Relaxed point defects in Mg2PdO4 (P4122)

Each is one defect in a periodic cell, named by the atoms that it adds and removes. Nearby atoms may have rearranged, and its site needn't be the most stable one. Unless it was free, the lattice is the bulk crystal's, which may come from another functional.

Pd in place of one O atom (Mg32O63Pd17, charge +4), loosely relaxed in r2SCAN:
112
Lattice="6.0049 6.0049 -8.45 6.0049 -6.0049 -8.45 -6.0049 6.0049 -8.45" pbc="T T T"
Mg 4.538 6.02 -23.234
O 4.473 3.119 -21.263
Mg 5.996 4.535 -21.198
O 4.443 5.873 -21.181
O 7.527 3.115 -21.005
Mg 4.493 7.499 -20.07
O 2.79 4.482 -19.234
O 6.097 4.47 -19.117
Pd 7.463 3.02 -19.029
O 2.876 1.52 -18.879
O 6.114 1.57 -18.947
O 8.861 1.563 -18.874
O 2.877 7.483 -18.891
Mg 4.352 4.54 -18.233
O 1.518 2.915 -17.042
O 7.479 3.044 -16.975
O 1.545 6.066 -16.971
O 1.536 8.803 -16.979
O 7.567 0.138 -16.92
O 1.56 0.165 -16.913
O 10.434 0.188 -16.866
Mg 6.004 1.425 -16.901
Pd 2.975 1.5 -16.897
Pd 8.991 1.505 -16.866
Pd 2.969 7.451 -16.881
O 4.427 0.151 -16.837
O 4.647 3.07 -16.776
O 4.576 5.963 -16.81
Pd 6.074 4.514 -16.49
Mg 1.485 4.487 -15.806
Mg 1.517 10.485 -15.837
O 9.137 1.545 -14.874
O -0.12 1.567 -14.857
O 3.105 1.56 -14.887
O 3.036 7.573 -14.883
Mg 4.543 -0.003 -14.776
O 5.867 1.58 -14.846
Pd 4.485 2.987 -14.768
O -0.147 7.515 -14.849
O -0.146 10.439 -14.81
O 3.117 -1.511 -14.66
Pd -1.471 3.021 -14.721
O -0.108 4.464 -14.666
O 3.138 4.5 -14.654
Mg -1.442 6.008 -14.657
Mg 4.366 6.139 -14.688
Mg 1.457 1.529 -13.705
Mg 7.507 1.543 -13.739
Mg 1.44 7.499 -13.703
O 4.466 -2.881 -12.779
Mg 6.021 -1.473 -12.753
Pd 8.985 -1.486 -12.753
O 4.492 3.128 -12.78
Pd 2.997 -1.478 -12.669
O 1.539 -0.125 -12.669
O 4.444 -0.123 -12.719
O 7.547 -0.116 -12.717
O -1.52 3.121 -12.736
O 4.491 5.842 -12.724
O 7.526 -2.916 -12.623
Pd -3.027 4.509 -12.61
Mg -0.004 4.542 -12.605
Pd 2.993 4.514 -12.642
O -1.571 5.863 -12.635
O 1.566 5.884 -12.591
O 1.524 3.129 -12.523
O 7.474 3.133 -12.523
Mg 5.968 4.524 -12.406
Mg 4.471 1.494 -11.603
Mg -1.515 7.516 -11.612
Mg 4.48 7.501 -11.612
O 6.19 -1.552 -10.746
Mg 1.424 0.026 -10.652
Pd 7.477 -3.022 -10.62
O 2.862 -1.5 -10.624
Mg 7.454 0.01 -10.641
O -3.162 4.453 -10.616
O 2.88 4.471 -10.645
O 6.1 -4.455 -10.497
O 0.104 1.546 -10.481
O 6.089 1.51 -10.485
Pd 1.477 2.999 -10.527
Pd 7.471 2.962 -10.515
O 0.133 4.461 -10.549
Mg 1.467 6.012 -10.54
O 2.85 1.488 -10.42
O 6.127 4.437 -10.43
Mg 4.646 -1.522 -9.732
Mg -1.516 4.503 -9.488
Mg 4.444 4.486 -9.424
Mg 5.978 -4.469 -8.45
O 1.452 -0.027 -8.481
O 1.53 2.858 -8.523
O 4.298 -0.071 -8.361
Pd 2.963 1.448 -8.409
Mg 5.97 1.353 -8.439
Mg -0.029 1.515 -8.44
O 4.437 2.778 -8.356
O 4.351 -2.962 -8.319
O -1.575 2.862 -8.332
Mg 2.777 -1.461 -8.009
Mg 1.495 4.501 -7.381
O -0.175 1.505 -6.388
O 3.107 1.48 -6.416
Pd 4.503 2.971 -6.354
Pd -1.514 3.006 -6.334
O -0.152 4.442 -6.33
O 3.145 4.471 -6.29
O 3.143 -1.522 -6.136
Mg 1.463 1.437 -5.279
O 1.49 -0.172 -4.135
Mg 1.458 0.007 -2.076

Pd in place of one O atom (Mg32O63Pd17, charge +1, atomic moments summing to 0.9 μB), loosely relaxed in r2SCAN:
112
Lattice="6.0049 6.0049 -8.45 6.0049 -6.0049 -8.45 -6.0049 6.0049 -8.45" pbc="T T T"
Mg 4.538 6.007 -23.255
O 4.486 3.109 -21.255
O 4.464 5.887 -21.196
Mg 5.995 4.532 -21.146
O 7.524 3.126 -21.014
Mg 4.483 7.493 -20.074
O 2.914 4.467 -19.156
O 6.105 4.451 -19.079
O 6.11 1.55 -18.962
Pd 7.462 2.997 -19.018
O 2.873 1.496 -18.911
O 8.864 1.523 -18.905
O 2.877 7.518 -18.898
Mg 4.492 4.47 -17.96
O 1.514 0.101 -16.957
O 1.503 2.886 -17.036
O 7.523 2.931 -16.998
O 1.526 6.092 -16.964
O 1.493 8.867 -17.006
O 7.547 0.123 -16.943
O 10.452 0.142 -16.871
Pd 2.972 1.456 -16.887
Mg 5.978 1.474 -16.885
Pd 8.983 1.482 -16.902
Pd 2.968 7.474 -16.889
O 4.436 0.108 -16.842
O 4.445 2.868 -16.797
O 4.465 6.07 -16.776
Mg 1.502 4.477 -15.833
Mg 1.501 10.507 -15.84
Pd 6.299 4.725 -15.623
O 3.011 1.411 -14.909
O 9.13 1.533 -14.901
O -0.137 1.561 -14.865
O -0.153 7.52 -14.86
O 3.023 7.606 -14.878
Mg 4.511 0.036 -14.775
O 5.877 1.569 -14.839
Pd -1.485 3.012 -14.764
Pd 4.537 3.05 -14.795
O -0.137 10.441 -14.762
O 9.134 -1.529 -14.71
O -0.121 4.463 -14.709
O 3.108 4.52 -14.66
Mg -1.459 6.007 -14.715
Mg 4.317 6.14 -14.699
O 3.112 -1.514 -14.642
Mg 7.501 1.532 -13.767
Mg 1.468 1.49 -13.738
Mg 1.43 7.512 -13.706
O 4.48 -2.869 -12.764
O -1.533 3.115 -12.771
O 4.493 3.158 -12.772
Pd 2.998 -1.473 -12.653
Mg 6.045 -1.456 -12.735
Pd 9.023 -1.484 -12.706
O 4.46 -0.127 -12.693
O 7.589 -0.104 -12.679
Pd 2.984 4.516 -12.66
O -1.572 5.874 -12.684
O 4.456 5.871 -12.721
O 7.566 -2.907 -12.609
O 1.532 -0.126 -12.621
O 7.488 3.13 -12.567
Mg -0.011 4.537 -12.646
O 1.532 5.885 -12.611
O 1.511 3.113 -12.549
Mg 5.955 4.525 -12.524
Mg 4.477 1.527 -11.636
Mg -1.525 7.514 -11.605
Mg 4.484 7.506 -11.614
O 6.238 -1.534 -10.725
O -3.157 4.46 -10.665
O 2.862 4.463 -10.651
Pd 7.525 -3.019 -10.602
O 2.877 -1.516 -10.59
Mg 1.408 0.008 -10.602
Mg 7.51 0.005 -10.608
O 0.106 4.45 -10.586
Mg 1.447 6 -10.553
O 6.113 -4.433 -10.525
O 0.086 1.543 -10.493
O 2.847 1.498 -10.453
O 6.098 1.51 -10.51
Pd 1.459 2.992 -10.547
Pd 7.459 2.982 -10.547
O 6.106 4.442 -10.536
Mg 4.683 -1.508 -9.726
Mg -1.53 4.5 -9.499
Mg 4.466 4.487 -9.466
Mg 5.996 -4.529 -8.463
O 1.502 0.052 -8.495
Mg 5.978 1.411 -8.457
O 1.511 2.865 -8.537
O 4.357 -2.978 -8.355
O 4.305 -0.055 -8.391
Mg -0.044 1.471 -8.439
Pd 2.96 1.461 -8.447
O 4.455 2.826 -8.356
O -1.564 2.879 -8.329
Mg 2.714 -1.491 -8.12
Mg 1.49 4.506 -7.388
O -0.173 1.514 -6.372
O 3.103 1.497 -6.444
Pd 4.507 2.984 -6.352
Pd -1.511 3.021 -6.324
O -0.142 4.459 -6.307
O 3.122 -1.521 -6.206
Mg 1.477 1.455 -5.291
Pd 2.975 -1.492 -4.208
O 1.492 -0.166 -4.175
Mg 1.447 -0.002 -2.089

Pd in place of one O atom (Mg32O63Pd17, charge +3, atomic moments summing to 1 μB), loosely relaxed in r2SCAN:
112
Lattice="6.0049 6.0049 -8.45 6.0049 -6.0049 -8.45 -6.0049 6.0049 -8.45" pbc="T T T"
Mg 4.539 6.015 -23.239
O 4.475 3.116 -21.255
Mg 5.994 4.537 -21.171
O 4.448 5.879 -21.184
O 7.526 3.123 -20.995
Mg 4.491 7.497 -20.07
O 2.828 4.476 -19.209
O 6.1 4.471 -19.095
O 6.114 1.565 -18.956
Pd 7.461 3.019 -19.014
O 2.874 1.507 -18.885
O 8.863 1.555 -18.879
O 2.881 7.493 -18.889
Mg 4.388 4.502 -18.149
O 1.512 2.901 -17.04
O 7.498 2.998 -16.961
O 1.538 6.077 -16.967
O 1.529 8.822 -16.988
O 1.543 0.136 -16.921
O 7.56 0.135 -16.926
O 10.436 0.173 -16.863
Mg 5.991 1.434 -16.908
Pd 2.982 1.487 -16.897
Pd 8.986 1.502 -16.873
Pd 2.974 7.455 -16.881
O 4.43 0.129 -16.837
O 4.522 2.956 -16.815
O 4.529 5.999 -16.799
Pd 6.08 4.534 -16.263
Mg 1.485 4.484 -15.822
Mg 1.508 10.49 -15.838
O 3.094 1.534 -14.884
O 9.136 1.543 -14.878
O -0.124 1.566 -14.855
O 5.864 1.582 -14.854
O 3.027 7.589 -14.877
Mg 4.539 0 -14.779
Pd 4.485 2.998 -14.8
O -0.147 7.519 -14.849
O -0.14 10.439 -14.784
O 9.146 -1.531 -14.728
Pd -1.474 3.02 -14.732
O -0.111 4.465 -14.68
O 3.127 4.506 -14.663
Mg -1.447 6.01 -14.678
Mg 4.345 6.15 -14.685
O 3.114 -1.509 -14.65
Mg 1.46 1.52 -13.712
Mg 7.504 1.539 -13.75
Mg 1.434 7.509 -13.697
O 4.47 -2.877 -12.772
O 4.499 3.137 -12.801
Pd 2.998 -1.474 -12.66
Mg 6.03 -1.471 -12.745
Pd 8.996 -1.484 -12.737
O 1.54 -0.122 -12.651
O 4.452 -0.123 -12.715
O 7.558 -0.111 -12.705
O -1.521 3.121 -12.745
Pd 2.992 4.516 -12.653
O 4.485 5.849 -12.727
O -1.57 5.868 -12.652
O 7.539 -2.915 -12.619
Pd -3.026 4.51 -12.628
Mg -0.005 4.543 -12.618
O 1.56 5.885 -12.596
O 1.523 3.128 -12.536
O 7.479 3.131 -12.539
Mg 5.97 4.524 -12.44
Mg 4.477 1.506 -11.618
Mg -1.52 7.515 -11.61
Mg 4.481 7.502 -11.609
O 6.206 -1.548 -10.738
O 2.881 4.471 -10.653
Pd 7.49 -3.024 -10.613
O 2.868 -1.502 -10.606
Mg 1.42 0.024 -10.63
Mg 7.473 0.009 -10.629
O -3.16 4.454 -10.635
O 0.127 4.462 -10.561
O 6.105 -4.452 -10.506
O 6.094 1.51 -10.495
O 0.1 1.551 -10.485
Pd 1.473 3.002 -10.539
Pd 7.47 2.965 -10.525
O 6.119 4.432 -10.469
Mg 1.466 6.011 -10.542
O 2.853 1.498 -10.439
Mg 4.662 -1.52 -9.725
Mg -1.521 4.498 -9.493
Mg 4.454 4.49 -9.434
Mg 5.987 -4.498 -8.452
O 1.485 0.025 -8.476
O 1.529 2.865 -8.534
O 4.305 -0.063 -8.372
Mg 5.974 1.379 -8.444
Mg -0.028 1.502 -8.439
Pd 2.967 1.455 -8.431
O 4.45 2.803 -8.352
O 4.357 -2.968 -8.326
O -1.569 2.866 -8.327
Mg 2.756 -1.459 -8.042
Mg 1.498 4.503 -7.385
O -0.178 1.509 -6.381
O 3.106 1.489 -6.432
Pd 4.506 2.977 -6.351
Pd -1.515 3.012 -6.329
O -0.145 4.444 -6.321
O 3.141 -1.519 -6.16
Mg 1.471 1.442 -5.286
O 1.491 -0.17 -4.148
Mg 1.453 -0.001 -2.072

Pd in place of one Mg atom (Mg31O64Pd17, charge +2), loosely relaxed in r2SCAN:
112
Lattice="6.0049 6.0049 -8.45 6.0049 -6.0049 -8.45 -6.0049 6.0049 -8.45" pbc="T T T"
O 5.868 4.475 -23.183
Mg 4.514 5.983 -23.191
O 4.475 3.127 -21.232
O 4.453 5.893 -21.16
Mg 6.003 4.536 -21.112
O 7.527 3.12 -21.01
Mg 4.495 7.509 -20.042
O 6.126 4.45 -19.05
O 2.866 4.466 -19.123
O 6.126 1.542 -18.956
Pd 7.482 3.001 -19.016
O 2.875 1.52 -18.904
O 8.883 1.516 -18.898
O 2.875 7.528 -18.904
Mg 4.503 4.505 -17.958
O 1.486 2.872 -16.987
O 7.544 2.862 -17.001
O 1.548 6.121 -16.956
O 1.526 8.896 -17.011
O 4.436 0.115 -16.856
O 7.575 0.116 -16.946
O 1.495 0.152 -16.948
O 10.515 0.15 -16.854
Pd 3.024 1.481 -16.9
Mg 6.005 1.451 -16.9
Pd 8.99 1.483 -16.901
O 4.448 6.121 -16.858
Pd 3.001 7.485 -16.9
O 4.466 2.863 -16.8
Mg 1.501 4.554 -15.802
Mg 1.486 10.462 -15.804
O -0.105 1.534 -14.886
O 3.127 1.517 -14.903
O 9.134 1.521 -14.897
O 3.124 7.526 -14.896
Mg 4.543 -0.005 -14.774
O 5.884 1.542 -14.845
Pd -1.494 3.015 -14.773
Pd 4.529 3 -14.785
O 5.885 4.449 -14.75
Mg -1.455 6.022 -14.782
Mg 4.543 6.005 -14.793
O -0.115 7.565 -14.835
Pd -1.484 9.007 -14.787
O 3.117 -1.519 -14.681
O 9.122 -1.519 -14.684
O -0.127 4.453 -14.729
O 3.129 4.477 -14.682
Mg 1.558 1.499 -13.699
Mg 7.501 1.505 -13.728
Mg 1.508 7.511 -13.732
O 4.482 -2.88 -12.78
O -1.522 3.119 -12.794
O 4.485 3.121 -12.791
Pd 2.998 -1.481 -12.674
Mg 5.998 -1.451 -12.688
Pd 9.006 -1.476 -12.68
O 4.446 -0.118 -12.718
Pd -2.999 4.529 -12.671
Pd 3.009 4.524 -12.677
Mg 6.008 4.536 -12.689
Mg 0.009 4.554 -12.663
O -1.547 5.886 -12.722
O 4.464 5.881 -12.726
O 7.529 -2.886 -12.557
O 1.542 -0.124 -12.626
O 7.553 -0.119 -12.629
O 1.525 3.124 -12.571
O 7.537 3.126 -12.569
O 1.56 5.887 -12.633
Mg 4.447 7.504 -11.652
Mg 4.498 1.507 -11.62
Mg -1.495 7.51 -11.623
O 2.877 -1.529 -10.67
O -3.116 4.485 -10.668
O 2.888 4.486 -10.671
Pd 7.5 -2.99 -10.577
O 6.133 -1.552 -10.622
Mg 1.462 0 -10.559
Mg 7.46 0.017 -10.569
Pd 1.486 3.001 -10.562
Pd 7.489 3.002 -10.564
O 0.127 4.457 -10.606
O 6.143 4.475 -10.618
Mg 1.462 5.999 -10.577
O 6.111 -4.47 -10.466
O 2.881 1.52 -10.455
O 0.124 1.552 -10.517
O 6.12 1.56 -10.516
Mg 4.505 -1.45 -9.55
Mg -1.492 4.48 -9.512
Mg 4.52 4.456 -9.548
O 1.528 2.878 -8.562
Pd 6.004 -4.523 -8.451
O 1.557 0.116 -8.494
Mg 0 1.459 -8.451
Pd 3.004 1.48 -8.451
Mg 6.005 1.468 -8.451
O 4.519 -3.132 -8.364
O 4.458 0.117 -8.396
O -1.528 2.878 -8.339
O 4.479 2.891 -8.34
Mg 1.502 -1.5 -7.393
Mg 1.493 4.481 -7.389
O 3.13 1.524 -6.447
O -0.124 1.552 -6.384
Pd -1.485 3.001 -6.339
O -0.125 4.457 -6.294
O 3.14 -1.537 -6.228
Mg 1.511 1.504 -5.309
O 1.554 -0.112 -4.191
Mg 1.492 -0.022 -2.16

Pd in place of one Mg atom (Mg31O64Pd17, charge +1, atomic moments summing to 0.9 μB), loosely relaxed in r2SCAN:
112
Lattice="6.0049 6.0049 -8.45 6.0049 -6.0049 -8.45 -6.0049 6.0049 -8.45" pbc="T T T"
O 4.477 3.129 -21.241
O 4.447 5.895 -21.182
Mg 6.001 4.546 -21.132
O 7.525 3.126 -21.021
Mg 4.491 7.507 -20.056
O 2.879 4.478 -19.126
O 6.118 4.461 -19.071
O 6.119 1.548 -18.969
Pd 1.51 3.014 -19.012
Pd 7.473 3.005 -19.019
O 2.904 1.527 -18.909
O 8.865 1.518 -18.901
O 2.877 7.526 -18.901
Mg 4.507 4.504 -17.956
O 7.531 0.105 -16.953
O 1.619 2.925 -17
O 7.505 2.885 -17.011
O 1.528 8.888 -17.005
O 1.62 0.108 -16.949
O 10.379 0.096 -16.85
Pd 3.059 1.484 -16.902
Mg 6.005 1.458 -16.901
Pd 8.95 1.478 -16.9
O 1.549 6.13 -16.95
O 4.454 6.121 -16.851
Pd 3.006 7.485 -16.895
O 4.476 0.106 -16.848
O 4.507 2.885 -16.79
Mg 1.517 4.542 -15.817
Mg 7.503 4.504 -15.845
Mg 1.505 10.476 -15.818
O -0.128 1.528 -14.892
O 3.145 1.522 -14.9
O 9.107 1.526 -14.893
O 3.127 7.525 -14.892
Mg 4.556 -0.005 -14.777
Mg 10.5 -0.022 -14.781
O 5.892 1.549 -14.832
Pd 4.539 3.006 -14.782
Mg -1.456 6.013 -14.791
Mg 4.549 6.009 -14.783
O -0.116 7.562 -14.836
Pd -1.485 9.008 -14.792
O -0.136 10.478 -14.752
O 3.13 -1.524 -14.677
O 9.111 -1.532 -14.683
O -0.127 4.448 -14.75
O 3.138 4.486 -14.675
O 5.893 4.463 -14.729
Mg 1.542 1.5 -13.736
Mg 7.499 1.506 -13.713
Mg 1.508 7.511 -13.732
O 4.481 -2.887 -12.77
O -1.521 3.115 -12.794
O 4.487 3.127 -12.78
Pd 3 -1.481 -12.676
Mg 6.002 -1.463 -12.671
Pd 9.003 -1.479 -12.682
O 4.454 -0.121 -12.714
Pd -2.997 4.526 -12.67
Mg 0.004 4.542 -12.681
Pd 3.006 4.524 -12.675
Mg 6.01 4.546 -12.669
O -1.544 5.883 -12.731
O 4.46 5.888 -12.711
O 7.527 -2.889 -12.557
O 1.546 -0.117 -12.64
O 7.55 -0.121 -12.621
O 1.526 3.118 -12.582
O 7.534 3.129 -12.559
O 1.551 5.884 -12.637
Mg 4.497 1.506 -11.62
Mg -1.494 7.511 -11.638
Mg 4.464 7.505 -11.615
O 2.869 -1.521 -10.675
O -3.106 4.474 -10.668
O 2.875 4.479 -10.674
O 6.134 -1.556 -10.601
Mg 1.457 0.002 -10.568
Mg 7.462 0.009 -10.56
Pd 1.48 2.996 -10.57
Pd 7.49 3.004 -10.558
O 0.119 4.448 -10.622
O 6.142 4.475 -10.598
Mg -4.496 5.986 -10.571
Mg 1.45 5.998 -10.574
O 6.134 -4.474 -10.457
O 0.116 1.546 -10.52
O 2.879 1.519 -10.459
O 6.122 1.558 -10.515
Mg 4.491 -1.468 -9.533
Mg -1.488 4.487 -9.504
Mg 4.499 4.468 -9.534
O 1.522 2.877 -8.568
Pd 6.006 -4.54 -8.45
O 1.552 0.115 -8.5
Mg 0 1.458 -8.451
Pd 3 1.478 -8.456
Mg 6.005 1.468 -8.451
O 4.398 -3.094 -8.353
O 4.457 0.123 -8.402
O -1.521 2.879 -8.334
O 4.477 2.881 -8.345
Mg 1.488 4.486 -7.397
O 3.128 1.52 -6.451
O -0.115 1.548 -6.381
Pd 4.497 -2.992 -6.338
Pd -1.479 2.997 -6.331
O -0.118 4.449 -6.279
O 3.127 -1.527 -6.226
Mg 1.515 1.503 -5.295
O 1.559 -0.109 -4.17
